Relaxed structures: Fm-3m CaO(100) on Pnma SrY2O4(001)

3 cells of CaO(100) on 1 of SrY2O4(001), with [011] along [010]; the film is strained by +0.4% and −1.4% in the plane and +0.5% along its normal. The learned potential PET-MAD placed the film on the substrate, for up to three pairs of terminations. DFT then relaxed up to 6 Å on each side of the interface, with the rest of the substrate held and the rest of the film rigid, and the same atoms of each slab alone.

The interface (24 Ca, 56 O, 8 Sr and 16 Y atoms), relaxed in r2SCAN+rVV10:
104
Lattice="3.4038 0 0 0 10.0304 0 0 0 56" pbc="T T F"
O 0.852 9.714 7.398
O 2.553 2.806 7.984
Sr 0.849 7.52 8.152
Y 2.554 0.623 8.326
Y 0.851 3.994 8.537
O 2.548 5.667 8.633
O 2.552 8.536 9.655
O 0.85 1.187 10.019
O 0.85 4.256 10.682
Y 2.552 5.8 11.08
Y 0.851 9.237 11.09
Sr 2.552 2.4 11.472
O 0.849 7.079 11.882
O 2.553 9.882 12.324
O 2.553 4.866 13.122
O 0.851 2.122 13.607
Sr 2.553 7.5 13.912
Y 2.553 0.778 14.366
Y 0.851 4.243 14.38
O 0.851 9.28 14.773
O 0.851 6.284 15.462
O 2.553 3.746 15.927
O 2.553 0.751 16.617
Y 2.553 5.788 17.01
Y 0.851 9.252 17.024
Sr 0.851 2.53 17.478
O 2.553 7.908 17.783
O 0.851 5.164 18.268
O 0.851 0.149 19.066
O 2.553 2.893 19.552
Sr 0.851 7.545 19.856
Y 2.553 0.772 20.324
Y 0.851 4.237 20.31
O 2.553 5.766 20.717
O 2.553 8.762 21.407
O 0.851 1.269 21.872
O 0.851 4.264 22.562
Y 2.553 5.794 22.968
Y 0.851 9.258 22.954
Sr 2.553 2.485 23.422
O 0.851 7.137 23.727
O 2.553 9.882 24.212
O 2.531 4.78 24.902
O 0.87 2.03 25.448
Sr 2.544 7.528 25.807
Y 0.823 4.181 26.122
Y 2.588 0.782 26.303
O 0.896 9.357 26.814
O 0.799 6.213 27.14
O 2.526 3.561 27.586
Y 2.438 5.718 28.696
O 2.651 0.739 28.938
Y 0.972 9.169 29.119
Sr 0.913 2.589 29.179
O 2.667 7.796 29.406
O 0.7 4.843 29.753
O 1.085 9.419 31.533
O 1.141 2.625 31.741
Ca 2.798 0.999 31.794
Ca 2.919 4.483 31.806
Ca 2.862 7.652 31.797
O 1.221 6.127 32.09
O 2.848 1.006 34.152
Ca 1.161 2.711 34.175
O 2.872 4.341 34.225
O 2.862 7.787 34.248
Ca 1.147 9.375 34.214
Ca 1.173 6.053 34.271
Ca 2.862 1.033 36.61
O 1.16 2.705 36.61
Ca 2.862 4.377 36.61
O 1.16 6.049 36.61
Ca 2.862 7.72 36.61
O 1.16 9.392 36.61
O 2.862 1.033 39.018
Ca 1.16 2.705 39.018
O 2.862 4.377 39.018
Ca 1.16 6.049 39.018
O 2.862 7.72 39.018
Ca 1.16 9.392 39.018
Ca 2.862 1.033 41.426
O 1.16 2.705 41.426
Ca 2.862 4.377 41.426
O 1.16 6.049 41.426
Ca 2.862 7.72 41.426
O 1.16 9.392 41.426
O 2.862 1.033 43.834
Ca 1.16 2.705 43.834
O 2.862 4.377 43.834
Ca 1.16 6.049 43.834
O 2.862 7.72 43.834
Ca 1.16 9.392 43.834
Ca 2.862 1.032 46.23
O 1.159 2.705 46.219
Ca 2.862 4.376 46.23
O 1.159 6.048 46.219
Ca 2.862 7.719 46.23
O 1.159 9.392 46.219
O 2.861 1.031 48.57
Ca 1.161 2.702 48.602
O 2.861 4.374 48.57
Ca 1.161 6.046 48.602
O 2.861 7.718 48.57
Ca 1.161 9.389 48.602

The strained slab of Fm-3m CaO(100) alone (24 Ca and 24 O atoms), relaxed in r2SCAN+rVV10:
48
Lattice="3.4038 0 0 0 10.0304 0 0 0 30.24" pbc="T T F"
Ca 2.862 1.032 6.75
O 1.159 2.704 6.772
Ca 2.862 4.376 6.75
O 1.159 6.047 6.772
Ca 2.862 7.719 6.75
O 1.159 9.391 6.772
O 2.862 1.033 9.107
Ca 1.16 2.704 9.116
O 2.862 4.376 9.107
Ca 1.16 6.048 9.116
O 2.862 7.72 9.107
Ca 1.16 9.391 9.116
Ca 2.862 1.033 11.509
O 1.16 2.705 11.509
Ca 2.862 4.377 11.509
O 1.16 6.049 11.509
Ca 2.862 7.72 11.509
O 1.16 9.392 11.509
O 2.862 1.033 13.917
Ca 1.16 2.705 13.917
O 2.862 4.377 13.917
Ca 1.16 6.049 13.917
O 2.862 7.72 13.917
Ca 1.16 9.392 13.917
Ca 2.862 1.033 16.324
O 1.16 2.705 16.324
Ca 2.862 4.377 16.324
O 1.16 6.049 16.324
Ca 2.862 7.72 16.324
O 1.16 9.392 16.324
O 2.862 1.033 18.732
Ca 1.16 2.705 18.732
O 2.862 4.377 18.732
Ca 1.16 6.049 18.732
O 2.862 7.72 18.732
Ca 1.16 9.392 18.732
Ca 2.862 1.032 21.128
O 1.159 2.705 21.117
Ca 2.862 4.376 21.128
O 1.159 6.048 21.117
Ca 2.862 7.719 21.128
O 1.159 9.392 21.117
O 2.861 1.031 23.468
Ca 1.161 2.702 23.501
O 2.861 4.374 23.468
Ca 1.161 6.046 23.501
O 2.861 7.718 23.468
Ca 1.161 9.389 23.501
